Relaxed structures from a DFT study of SiOC(CH3)(CHC(CH3)(O)) adsorbed on Ni/Si-terminated NiSi(010) (axes b < a < c)

They can include metastable forms and reference structures, such as a clean host or a free molecule. Learned potentials proposed many of the starting structures, and made any amorphous part.

A slab (C5H7Ni40O2Si41), relaxed in rev-vdW-DF2 with the first 32 atoms held:
95
Lattice="11.2008 0 0 -5.6004 10.3126 0 0 0 25" pbc="T T F"
Ni 1.742 0.04 6
Ni 7.342 0.04 6
Si -0.473 0.931 6
Si 5.128 0.931 6
Ni 1.058 2.618 6
Ni 6.659 2.618 6
Si 3.273 3.509 6
Si 8.873 3.509 6
Ni 1.742 5.196 6
Ni 7.343 5.196 6
Si -0.473 6.087 6
Si 5.128 6.087 6
Ni 1.058 7.774 6
Ni 6.659 7.774 6
Si -2.328 8.666 6
Si 3.273 8.666 6
Si 2.328 1.647 7.682
Si 7.928 1.647 7.682
Ni -1.058 2.538 7.682
Ni 4.542 2.538 7.682
Si 0.473 4.225 7.682
Si 6.073 4.225 7.682
Ni -1.742 5.117 7.682
Ni 3.858 5.117 7.682
Si -3.273 6.803 7.682
Si 2.328 6.803 7.682
Ni -1.058 7.695 7.682
Ni 4.542 7.695 7.682
Si 0.473 9.382 7.682
Si 6.073 9.382 7.682
Ni -1.742 10.273 7.682
Ni 3.858 10.273 7.682
Si -0.441 0.938 9.323
Si 8.808 3.499 9.305
Ni 1.77 5.195 9.348
Si -0.434 6.133 9.3
Ni 1.057 7.807 9.344
Ni 6.66 7.791 9.342
Si 3.249 8.659 9.338
Ni 1.77 0.046 9.368
Ni 7.319 0.038 9.417
Si 5.129 0.923 9.383
Ni 1.09 2.619 9.383
Ni 6.627 2.628 9.365
Si 3.301 3.503 9.372
Ni 7.305 5.216 9.375
Si 5.12 6.091 9.354
Si -2.274 8.698 9.389
Ni -1.109 2.541 10.945
Si 0.384 4.255 10.934
Ni -1.765 5.15 10.85
Si 2.412 1.639 11.05
Si 7.957 1.667 11.02
Si 2.328 6.788 10.994
Si -3.236 6.86 10.992
Ni 4.51 7.679 11.015
Si 6.016 9.372 10.981
Ni 3.851 10.274 10.951
Ni 4.557 2.543 11.101
Si 6.04 4.242 11.084
Ni 3.876 5.093 11.054
Ni -1.026 7.673 11.096
Ni -1.626 10.285 11.143
Si 0.551 9.265 11.187
Ni 0.958 2.644 12.412
Ni 1.696 0.066 12.49
Ni 7.388 5.301 12.506
Ni 6.682 7.864 12.526
Ni 7.409 0.093 12.586
Si -0.442 0.887 12.614
Ni 6.862 2.761 12.582
Ni 1.686 5.131 12.564
Si 9 3.664 12.686
Si -0.477 5.914 12.66
Si 5.231 6.17 12.716
Si -2.418 8.68 12.654
Si 3.294 8.675 12.721
Si 5.312 1.093 12.777
Si 3.112 3.373 12.801
Ni 1.234 7.594 12.782
Si 3.159 6.16 13.861
O 4.577 1.43 14.249
C 3.866 2.672 14.508
H 2.033 1.587 14.965
C 4.819 3.63 15.178
C 2.701 2.323 15.439
H 5.801 3.206 15.407
O 3.36 5.519 15.419
C 4.574 4.876 15.64
H 2.121 3.224 15.683
H 5.778 6.632 15.859
H 3.104 1.892 16.369
C 5.55 5.702 16.408
H 6.486 5.158 16.584
H 5.114 5.997 17.376

A slab (C5H7Ni40O2Si41), relaxed in rev-vdW-DF2 with the first 32 atoms held:
95
Lattice="11.2008 0 0 -5.6004 10.3126 0 0 0 25" pbc="T T F"
Ni 1.742 0.04 6
Ni 7.342 0.04 6
Si -0.473 0.931 6
Si 5.128 0.931 6
Ni 1.058 2.618 6
Ni 6.659 2.618 6
Si 3.273 3.509 6
Si 8.873 3.509 6
Ni 1.742 5.196 6
Ni 7.343 5.196 6
Si -0.473 6.087 6
Si 5.128 6.087 6
Ni 1.058 7.774 6
Ni 6.659 7.774 6
Si -2.328 8.666 6
Si 3.273 8.666 6
Si 2.328 1.647 7.682
Si 7.928 1.647 7.682
Ni -1.058 2.538 7.682
Ni 4.542 2.538 7.682
Si 0.473 4.225 7.682
Si 6.073 4.225 7.682
Ni -1.742 5.117 7.682
Ni 3.858 5.117 7.682
Si -3.273 6.803 7.682
Si 2.328 6.803 7.682
Ni -1.058 7.695 7.682
Ni 4.542 7.695 7.682
Si 0.473 9.382 7.682
Si 6.073 9.382 7.682
Ni -1.742 10.273 7.682
Ni 3.858 10.273 7.682
Ni 1.742 0.037 9.323
Si -0.467 0.937 9.345
Si 5.149 0.942 9.342
Si -0.424 6.101 9.315
Si -2.336 8.677 9.327
Ni 7.346 0.049 9.385
Ni 1.063 2.628 9.372
Ni 6.667 2.634 9.361
Si 3.272 3.522 9.358
Si 8.876 3.503 9.362
Ni 1.757 5.209 9.365
Ni 7.332 5.202 9.379
Si 5.109 6.111 9.371
Ni 1.073 7.799 9.358
Ni 6.638 7.788 9.362
Si 3.283 8.657 9.38
Ni -1.695 5.13 10.943
Si 2.368 1.579 10.959
Si 7.965 1.672 11.046
Ni 4.528 2.54 11.024
Si 6.023 4.233 11.039
Si -3.212 6.833 10.963
Ni -1.054 7.705 10.976
Si 6.041 9.388 11.022
Ni -1.709 10.249 11.005
Ni 3.853 10.277 11.026
Ni -1.012 2.517 11.063
Si 0.479 4.203 11.056
Ni 3.863 5.14 11.05
Si 2.304 6.802 11.079
Si 0.445 9.401 11.052
Ni 4.479 7.7 11.155
Ni 7.397 5.272 12.441
Ni 6.7 7.807 12.51
Ni 7.27 0.141 12.582
Ni 1.215 2.553 12.597
Ni 6.719 2.708 12.568
Ni 1.673 5.22 12.579
Ni 0.99 7.821 12.596
Ni 1.763 0.014 12.658
Si -0.384 0.864 12.671
Si 8.867 3.562 12.654
Si -0.474 6.063 12.676
Si 5.234 6.102 12.743
Si -2.376 8.56 12.688
Si 3.109 8.718 12.703
Si 5.133 1.042 12.752
Si 3.368 3.641 12.777
Si 3.011 1.426 13.865
O 4.537 5.689 14.213
H 6.216 3.543 14.367
C 4.171 4.32 14.499
C 5.377 3.613 15.099
C 2.985 4.301 15.413
O 2.82 1.917 15.471
H 5.14 2.608 15.467
H 2.593 5.27 15.733
C 2.378 3.174 15.851
H 5.761 4.219 15.937
H 0.344 2.651 16.23
C 1.191 3.127 16.75
H 0.894 4.135 17.065
H 1.407 2.519 17.642

A slab (C5H7Ni40O2Si41), relaxed in rev-vdW-DF2 with the first 32 atoms held:
95
Lattice="11.2008 0 0 -5.6004 10.3126 0 0 0 25" pbc="T T F"
Ni 1.742 0.04 6
Ni 7.342 0.04 6
Si -0.473 0.931 6
Si 5.128 0.931 6
Ni 1.058 2.618 6
Ni 6.659 2.618 6
Si 3.273 3.509 6
Si 8.873 3.509 6
Ni 1.742 5.196 6
Ni 7.343 5.196 6
Si -0.473 6.087 6
Si 5.128 6.087 6
Ni 1.058 7.774 6
Ni 6.659 7.774 6
Si -2.328 8.666 6
Si 3.273 8.666 6
Si 2.328 1.647 7.682
Si 7.928 1.647 7.682
Ni -1.058 2.538 7.682
Ni 4.542 2.538 7.682
Si 0.473 4.225 7.682
Si 6.073 4.225 7.682
Ni -1.742 5.117 7.682
Ni 3.858 5.117 7.682
Si -3.273 6.803 7.682
Si 2.328 6.803 7.682
Ni -1.058 7.695 7.682
Ni 4.542 7.695 7.682
Si 0.473 9.382 7.682
Si 6.073 9.382 7.682
Ni -1.742 10.273 7.682
Ni 3.858 10.273 7.682
Si 5.211 0.935 9.268
Ni 1.023 2.634 9.345
Si 3.228 3.551 9.304
Si -2.385 8.628 9.306
Ni 1.705 0.04 9.369
Ni 7.384 0.039 9.355
Si -0.478 0.933 9.354
Ni 6.694 2.641 9.37
Si 8.9 3.519 9.39
Ni 1.729 5.227 9.378
Ni 7.352 5.221 9.402
Si -0.468 6.076 9.357
Si 5.12 6.115 9.352
Ni 1.076 7.782 9.392
Ni 6.636 7.788 9.35
Si 3.288 8.652 9.361
Ni -1.739 10.261 10.794
Si 2.381 1.675 10.936
Ni 4.522 2.534 10.863
Si 7.953 1.589 11.046
Si 0.437 4.192 11.045
Si 6.008 4.227 10.989
Ni 3.867 5.141 11.033
Ni -1.054 7.694 10.974
Si 0.422 9.426 10.992
Ni 3.913 10.252 11.049
Ni -1.084 2.484 11.117
Ni -1.715 5.133 11.088
Si 2.36 6.838 11.095
Si -3.26 6.872 11.077
Ni 4.518 7.719 11.093
Si 6.123 9.31 11.114
Ni 1.934 0.103 12.482
Ni 1.144 2.621 12.522
Ni 6.509 2.582 12.471
Ni 1.772 5.184 12.52
Ni 7.307 5.218 12.456
Si 4.914 0.895 12.616
Si 3.267 3.437 12.625
Si -0.301 6.103 12.639
Si 5.201 6.103 12.632
Ni 1.059 7.902 12.554
Ni 7.176 0.126 12.67
Si -0.244 0.861 12.693
Si 8.758 3.53 12.693
Si -2.247 8.679 12.665
Ni 6.76 7.839 12.812
Si 3.205 8.796 12.79
Si 8.063 1.713 14.011
O 10.276 0.328 14.163
O 4.729 6.301 14.26
C 4.365 9.225 14.365
C 5.678 8.501 14.542
C 5.805 7.12 14.661
H 7.149 5.494 15.117
H -4.783 9.099 15.088
C 6.794 6.439 15.56
H 2.624 9.646 15.613
C 3.576 9.1 15.671
H -3.544 7.084 15.773
H 3.359 8.039 15.863
H 6.287 6.191 16.51
H 4.166 9.506 16.509

A slab (C5H7Ni40O2Si41), relaxed in rev-vdW-DF2 with the first 32 atoms held:
95
Lattice="11.2008 0 0 -5.6004 10.3126 0 0 0 25" pbc="T T F"
Ni 1.742 0.04 6
Ni 7.342 0.04 6
Si -0.473 0.931 6
Si 5.128 0.931 6
Ni 1.058 2.618 6
Ni 6.659 2.618 6
Si 3.273 3.509 6
Si 8.873 3.509 6
Ni 1.742 5.196 6
Ni 7.343 5.196 6
Si -0.473 6.087 6
Si 5.128 6.087 6
Ni 1.058 7.774 6
Ni 6.659 7.774 6
Si -2.328 8.666 6
Si 3.273 8.666 6
Si 2.328 1.647 7.682
Si 7.928 1.647 7.682
Ni -1.058 2.538 7.682
Ni 4.542 2.538 7.682
Si 0.473 4.225 7.682
Si 6.073 4.225 7.682
Ni -1.742 5.117 7.682
Ni 3.858 5.117 7.682
Si -3.273 6.803 7.682
Si 2.328 6.803 7.682
Ni -1.058 7.695 7.682
Ni 4.542 7.695 7.682
Si 0.473 9.382 7.682
Si 6.073 9.382 7.682
Ni -1.742 10.273 7.682
Ni 3.858 10.273 7.682
Ni 7.371 0.048 9.324
Si 5.174 0.935 9.302
Ni 1.02 2.634 9.345
Si 3.24 3.551 9.297
Ni 7.372 5.2 9.345
Si -2.37 8.661 9.317
Ni 1.72 0.054 9.369
Si -0.503 0.952 9.367
Ni 6.688 2.633 9.367
Si 8.895 3.483 9.396
Ni 1.728 5.207 9.368
Si -0.471 6.078 9.36
Si 5.134 6.106 9.365
Ni 1.08 7.781 9.423
Ni 6.652 7.786 9.401
Si 3.292 8.666 9.365
Si 2.377 1.702 10.942
Ni 4.54 2.574 10.867
Ni -1.741 10.278 10.922
Si 0.43 4.152 11.047
Si 6.094 4.248 11.011
Si 2.41 6.765 11.041
Ni -1.08 7.697 10.968
Si 0.413 9.457 10.961
Ni 3.85 10.266 11.05
Si 7.835 1.531 11.133
Ni -1.729 5.093 11.065
Ni 3.923 5.099 11.051
Si -3.214 6.799 11.05
Ni 4.531 7.733 11.112
Si 6.05 9.412 11.053
Ni -1.142 2.475 11.182
Ni 1.833 0.153 12.468
Ni 6.519 2.642 12.546
Ni 1.792 5.139 12.516
Ni 1.033 7.822 12.455
Ni 6.725 7.85 12.542
Ni 1.099 2.596 12.554
Ni 7.343 5.25 12.597
Si -0.302 6.021 12.621
Si 4.781 1.089 12.726
Si 3.266 3.365 12.704
Si 8.684 3.474 12.683
Si 5.255 6.115 12.657
Si -2.364 8.729 12.724
Si 3.092 8.781 12.686
Ni 6.915 0.075 12.819
Si -0.356 0.821 12.769
Si -0.24 8.954 13.878
O 10.336 0.107 14.202
C 3.595 9.561 14.422
C 8.039 0.199 14.752
H 8.406 1.228 14.829
C 6.79 0.058 15.329
H 4.786 7.98 15.287
O 0.459 9.199 15.433
C 3.916 8.6 15.553
H 5.061 1.294 15.689
H 3.055 7.942 15.743
H 6.624 2.166 15.796
C 6.115 1.215 15.999
H 4.145 9.16 16.474
H 6.121 1.029 17.086
